Relaxed point defects in ZnSeO3 (Pnma)

Each is one defect in a periodic cell, named by the atoms that it adds and removes. Nearby atoms may have rearranged, and its site needn't be the most stable one. Unless it was free, the lattice is the bulk crystal's, which may come from another functional.

N in place of one O atom (NO47Se16Zn16, charge +3), loosely relaxed in HSE06:
80
Lattice="0 0 10.0923 -5.929 -7.6608 5.0462 5.929 -7.6608 5.0462" pbc="T T T"
O -1.844 -4.398 3.161
O -0.429 -1.998 3.506
O 1.12 -4.444 4.4
Se 0.153 -5.739 4.979
Zn -2.86 -3.812 4.973
Zn 2.918 -7.646 5.102
Se -0.109 -1.961 5.202
Zn 2.92 -3.909 5.298
O 4.838 -8.193 5.727
O -1.075 -8.232 5.8
O -1.059 -3.253 5.772
O -2.534 -5.672 5.915
O 3.448 -5.766 6.065
O -4.153 -7.863 6.406
N -4.964 -7.023 6.674
O 0.437 -5.735 6.666
O 1.823 -8.284 6.923
O 1.867 -3.228 6.957
Se 2.794 -9.568 7.498
Zn -0.045 -7.613 7.608
Se -2.856 -5.657 7.595
Zn -0.009 -3.826 7.609
Se -2.742 -10.14 7.709
Se 3.019 -5.673 7.715
Zn 5.471 -7.853 7.86
O -1.981 -11.803 8.156
O -2.023 -7.032 8.185
O -1.919 -4.393 8.245
O 3.839 -7.033 8.389
O -0.45 -9.639 8.505
O -0.473 -1.87 8.494
O -3.301 -9.782 9.243
O 2.495 -9.623 9.185
O -4.847 -7.064 9.443
O 1.033 -7.034 9.399
O 1.065 -4.395 9.419
O 1.142 -12.167 9.458
Se 0.298 -13.54 9.951
Se 0.116 -5.709 9.996
Zn 2.857 -7.718 10.134
Zn -2.958 -7.613 10.06
Se -0.153 -9.59 10.203
Se -0.157 -1.868 10.164
O -1.119 -8.283 10.739
O -1.037 -10.93 10.839
O 4.839 -8.302 10.769
O -1.079 -3.163 10.777
O -2.507 -5.679 10.959
O 3.369 -5.712 11.01
O 0.451 -5.73 11.675
O -4.043 -8.264 11.859
O 1.897 -3.207 11.917
O 1.776 -10.865 11.991
O 1.921 -8.225 11.97
Se 2.798 -9.607 12.549
Se -3.104 -9.539 12.488
Zn 5.895 -7.647 12.481
Zn 0.036 -7.609 12.591
Se -2.808 -5.676 12.631
Se 3.004 -5.725 12.638
Zn 0.024 -3.854 12.612
Zn -0.089 -11.218 12.746
O -1.841 -7 13.19
O -1.862 -12.095 13.325
O 4.108 -6.784 13.342
O -0.479 -9.44 13.606
O -3.39 -9.508 14.179
O 2.527 -9.543 14.234
O -4.827 -7.085 14.166
O 1.059 -12.08 14.41
O 1.11 -7.042 14.478
Zn -2.706 -7.657 14.875
Se 0.135 -13.394 15.02
Zn 2.954 -11.453 15.125
Zn -2.994 -11.392 15.054
Se -0.125 -9.522 15.282
O -1.104 -10.839 15.809
O 0.422 -13.357 16.712
O 1.903 -10.902 16.976
Zn 0.103 -11.517 17.618

N in place of one O atom (NO47Se16Zn16, charge +2, atomic moments summing to 0.8 μB), loosely relaxed in HSE06:
80
Lattice="0 0 10.0923 -5.929 -7.6608 5.0462 5.929 -7.6608 5.0462" pbc="T T T"
O -1.846 -4.408 3.184
O -0.432 -1.925 3.457
O 1.119 -4.442 4.382
Se 0.149 -5.729 4.97
Zn -2.893 -3.842 5.015
Zn 2.883 -7.663 5.079
Se -0.115 -1.908 5.153
Zn 2.912 -3.91 5.3
O 4.744 -8.248 5.673
O -1.051 -3.21 5.724
O -1.078 -8.239 5.796
O -2.454 -5.638 5.974
O 3.423 -5.772 6.055
O -4.151 -7.69 6.433
N -5.03 -6.773 6.619
O 0.461 -5.727 6.647
O 1.809 -8.294 6.926
O 1.869 -3.229 6.952
Se 2.788 -9.574 7.503
Zn -0.037 -7.615 7.599
Se -2.794 -5.665 7.647
Zn -0.009 -3.805 7.587
Se -2.748 -10.134 7.705
Zn 5.501 -7.796 7.683
Se 3.023 -5.692 7.713
O -1.981 -11.804 8.146
O -1.917 -7.028 8.237
O -1.85 -4.377 8.269
O 3.855 -7.051 8.361
O -0.443 -9.665 8.523
O -0.48 -1.889 8.476
O 2.495 -9.627 9.188
O -3.286 -9.788 9.252
O 1.052 -7.038 9.408
O 1.079 -4.405 9.424
O 1.145 -12.192 9.478
O -4.791 -7.066 9.474
Se 0.259 -13.583 9.972
Se 0.13 -5.714 10.002
Zn 2.875 -7.721 10.124
Zn -2.923 -7.615 10.061
Se -0.178 -1.872 10.15
Se -0.138 -9.612 10.217
O -1.101 -8.3 10.757
O 4.837 -8.265 10.765
O -1.076 -3.194 10.774
O -1.043 -10.937 10.853
O -2.492 -5.699 10.992
O 3.356 -5.704 10.986
O 0.446 -5.736 11.687
O -4.031 -8.276 11.861
O 1.885 -3.198 11.922
O 1.795 -10.886 11.986
O 1.903 -8.241 11.958
Se 2.793 -9.61 12.542
Se -3.103 -9.543 12.505
Zn 5.893 -7.642 12.486
Zn 0.012 -7.622 12.604
Se 2.991 -5.714 12.617
Zn 0.001 -3.828 12.597
Se -2.807 -5.694 12.662
Zn -0.065 -11.251 12.752
O -1.853 -12.112 13.312
O -1.868 -7.022 13.254
O 4.063 -6.802 13.305
O -0.476 -9.465 13.599
O -4.882 -7.111 14.13
O 2.507 -9.56 14.222
O -3.405 -9.528 14.19
O 1.07 -12.074 14.427
O 1.095 -7.04 14.455
Se 0.169 -13.414 15.017
Zn -2.99 -11.402 15.046
Zn -2.804 -7.665 14.977
Zn 2.976 -11.469 15.126
Se -0.15 -9.544 15.283
O -1.131 -10.85 15.801
O 0.418 -13.357 16.715
O 1.901 -10.91 16.983
Zn 0.146 -11.564 17.705

N in place of one O atom (NO47Se16Zn16, charge +1), loosely relaxed in HSE06:
80
Lattice="0 0 10.0923 -5.929 -7.6608 5.0462 5.929 -7.6608 5.0462" pbc="T T T"
O -1.897 -4.437 3.225
O -0.454 -1.973 3.466
O 1.049 -4.43 4.375
Se 0.127 -5.739 4.997
Zn 2.844 -3.739 5.105
Se -0.256 -1.912 5.194
O 4.615 -8.308 5.603
O -1.099 -8.299 5.73
O -1.173 -3.221 5.746
O 3.266 -5.658 5.943
O -2.548 -5.748 5.977
O 0.481 -5.748 6.668
O -3.879 -8.328 6.855
O 1.932 -8.261 6.926
O 1.813 -3.165 6.885
Se -3.008 -9.696 7.48
Se 2.811 -9.622 7.505
Zn -0.019 -11.493 7.572
Zn 0.031 -7.656 7.554
Se 3.532 -5.894 7.563
Zn 0.024 -3.844 7.632
Se -2.809 -5.753 7.666
Zn -5.447 -8.026 7.912
O -1.874 -12.078 8.204
O -1.834 -7.041 8.245
O -1.878 -4.428 8.243
O -0.446 -9.543 8.478
O -0.443 -1.93 8.483
O -3.437 -9.572 9.128
O 2.497 -9.584 9.183
O 1.014 -12.074 9.45
O 1.093 -7.056 9.396
O 1.084 -4.477 9.38
O -4.743 -7.079 9.54
Se 0.052 -13.387 9.973
Se 0.127 -5.76 9.996
Zn 2.911 -11.519 10.109
Zn -2.884 -7.626 10.124
Zn -2.952 -3.866 10.111
Zn 2.893 -3.854 10.083
Se -0.184 -9.571 10.165
Se -0.245 -1.866 10.191
Zn 2.745 -7.716 10.294
O 4.696 -8.219 10.604
O -1.196 -10.82 10.727
O -1.079 -8.224 10.768
O -1.092 -3.257 10.763
O 3.358 -5.76 10.988
O -2.518 -5.739 11.058
O 0.445 -5.761 11.676
N 0.283 -13.206 11.788
O 1.899 -10.893 11.919
O 1.867 -3.249 11.927
O 1.813 -8.305 12.005
O -4.097 -8.219 11.997
O -0.588 -14.119 12.397
Se 2.823 -9.604 12.547
Zn 0.014 -11.36 12.604
Se -3.16 -9.543 12.552
Zn -0.048 -7.653 12.642
Zn -0.014 -3.883 12.598
Se -2.843 -5.746 12.733
Se 3.106 -5.729 12.688
O 4.035 -7.065 13.231
O -1.973 -12.081 13.257
O -1.894 -7.055 13.321
O -0.464 -9.592 13.538
O 2.466 -9.655 14.207
O -3.445 -9.587 14.234
O 1.103 -12.121 14.523
O -4.883 -7.055 14.548
O 1.051 -7.053 14.459
Se 0.17 -13.425 15.087
Zn 2.828 -7.751 15.064
Zn -2.966 -7.666 15.139
Se -0.172 -9.613 15.233
O -1.13 -10.926 15.77
O 0.399 -13.415 16.771
O 1.831 -10.897 17.007
Zn 0.011 -15.301 17.758

N in place of one O atom (NO47Se16Zn16, atomic moments summing to 0.7 μB), relaxed in HSE06:
80
Lattice="0 0 10.0923 -5.929 -7.6608 5.0462 5.929 -7.6608 5.0462" pbc="T T T"
O -1.859 -4.435 3.181
O -0.442 -1.9 3.429
O 1.095 -4.437 4.368
Se 0.145 -5.746 4.948
Zn 2.96 -3.833 5.038
Se -0.147 -1.906 5.114
O -1.093 -8.276 5.699
O 4.818 -8.283 5.693
O -1.094 -3.219 5.699
O -2.565 -5.747 5.936
O 3.403 -5.747 5.973
O 0.423 -5.746 6.636
O -4.057 -8.284 6.877
O 1.859 -8.264 6.887
O 1.858 -3.229 6.887
Se -3.111 -9.587 7.474
Se 2.811 -9.567 7.477
Zn -0.008 -7.663 7.554
Se -2.832 -5.747 7.626
Zn -0.009 -3.831 7.554
Zn -0.002 -0.003 7.556
Se 3.083 -5.748 7.653
O -1.859 -12.104 8.241
O -1.89 -7.053 8.211
O 4.025 -7.059 8.246
O -1.89 -4.441 8.212
O -0.447 -9.565 8.475
O -0.445 -1.929 8.475
O -3.41 -9.58 9.157
O 2.519 -9.57 9.163
O 1.105 -12.089 9.386
O -4.818 -7.059 9.438
O 1.084 -7.056 9.411
O 1.085 -4.438 9.411
Se 0.197 -13.408 10.015
Se 0.139 -5.747 9.998
Zn 2.971 -11.464 10.075
Zn -2.969 -7.665 10.093
Zn 2.958 -7.654 10.085
Zn 2.958 -3.84 10.085
Se -0.161 -9.567 10.162
Se -0.16 -1.927 10.162
O -1.112 -10.872 10.74
O -1.105 -8.255 10.748
O -1.104 -3.239 10.748
O 4.832 -8.263 10.753
O -2.521 -5.748 11.009
O 3.412 -5.748 11.012
O 0.44 -5.747 11.681
N 0.395 -13.407 11.765
O 1.874 -10.87 11.922
O -4.061 -8.273 11.943
O 1.871 -8.252 11.939
O 1.87 -3.24 11.94
Se -3.118 -9.587 12.523
Se 2.819 -9.566 12.52
Zn -0.007 -15.306 12.605
Zn -0.009 -11.507 12.603
Zn 0.004 -7.662 12.605
Zn 0.003 -3.831 12.604
Se -2.806 -5.748 12.693
Se 3.119 -5.748 12.695
O -1.905 -12.096 13.291
O -1.859 -7.06 13.274
O 4.07 -7.053 13.287
O -0.442 -9.594 13.523
O -3.411 -9.584 14.208
O 2.52 -9.574 14.202
O -4.824 -7.066 14.433
O 1.113 -12.093 14.485
O 1.095 -7.055 14.461
Se 0.163 -13.406 15.053
Zn 2.961 -11.489 15.139
Zn -2.956 -7.69 15.119
Zn 2.961 -7.66 15.131
Se -0.147 -9.59 15.208
O -1.098 -10.893 15.799
O 0.438 -13.407 16.74
O 1.869 -10.881 16.989
Zn -0.002 -11.491 17.65

N in place of one O atom (NO47Se16Zn16, charge -1), loosely relaxed in HSE06:
80
Lattice="0 0 10.0923 -5.929 -7.6608 5.0462 5.929 -7.6608 5.0462" pbc="T T T"
Zn -0.007 -3.81 2.517
O -1.855 -4.434 3.191
O -0.439 -1.87 3.423
O 1.081 -4.436 4.363
Se 0.133 -5.745 4.947
Zn 2.953 -3.846 5.033
Zn -2.999 -7.666 5.056
Se -0.159 -1.885 5.109
O -1.113 -8.292 5.691
O 4.794 -8.28 5.691
O -1.113 -3.2 5.691
O -2.491 -5.746 5.98
O 3.359 -5.747 5.957
O 0.421 -5.745 6.63
O -4.031 -8.297 6.898
O 1.845 -8.257 6.887
O 1.847 -3.237 6.886
Se -3.104 -9.606 7.487
Se 2.811 -9.549 7.484
Zn 0.043 -11.528 7.635
Zn -0.019 -7.671 7.552
Se 3.072 -5.75 7.647
Zn -0.019 -3.82 7.551
Se -2.825 -5.747 7.652
O -1.88 -12.093 8.223
O -1.86 -7.058 8.238
O 4.01 -7.059 8.246
O -1.86 -4.435 8.237
O -0.436 -9.573 8.483
O -0.436 -1.919 8.482
O -3.402 -9.595 9.17
O 2.518 -9.549 9.165
O 1.112 -12.068 9.398
O 1.084 -7.056 9.418
O 1.084 -4.436 9.417
O -4.799 -7.064 9.466
Se 0.144 -5.745 10.007
Se 0.172 -13.407 10.09
Zn 2.928 -11.486 10.105
Zn -2.946 -7.669 10.091
Zn 2.964 -7.648 10.08
Zn -2.946 -3.822 10.093
Zn 2.965 -3.846 10.078
Se -0.163 -9.591 10.17
Se -0.162 -1.901 10.17
O -1.135 -10.873 10.739
O -1.09 -8.263 10.762
O 4.832 -8.242 10.756
O -1.089 -3.229 10.762
O -2.511 -5.746 11.021
O 3.403 -5.747 11.001
O 0.436 -5.746 11.689
N 0.485 -13.406 11.758
O 1.899 -10.854 11.946
O -4.045 -8.282 11.942
O 1.863 -8.246 11.941
O 1.863 -3.245 11.942
Se -3.122 -9.602 12.532
Se 2.827 -9.544 12.533
Zn 0.024 -15.188 12.569
Zn 0.021 -11.626 12.57
Zn -0.006 -7.681 12.61
Zn -5.886 -7.625 12.682
Se -2.803 -5.746 12.705
Se 3.114 -5.747 12.686
O -1.921 -12.098 13.291
O -1.855 -7.058 13.282
O 4.049 -7.061 13.27
O -0.44 -9.623 13.514
O -3.41 -9.604 14.214
O 2.526 -9.558 14.216
O -4.816 -7.083 14.444
O 1.13 -12.089 14.514
O 1.081 -7.055 14.456
Se 0.191 -13.407 15.074
Zn 2.953 -7.646 15.126
Se -0.163 -9.609 15.2
O -1.098 -10.913 15.802
O 0.447 -13.407 16.763
O 1.884 -10.869 16.989
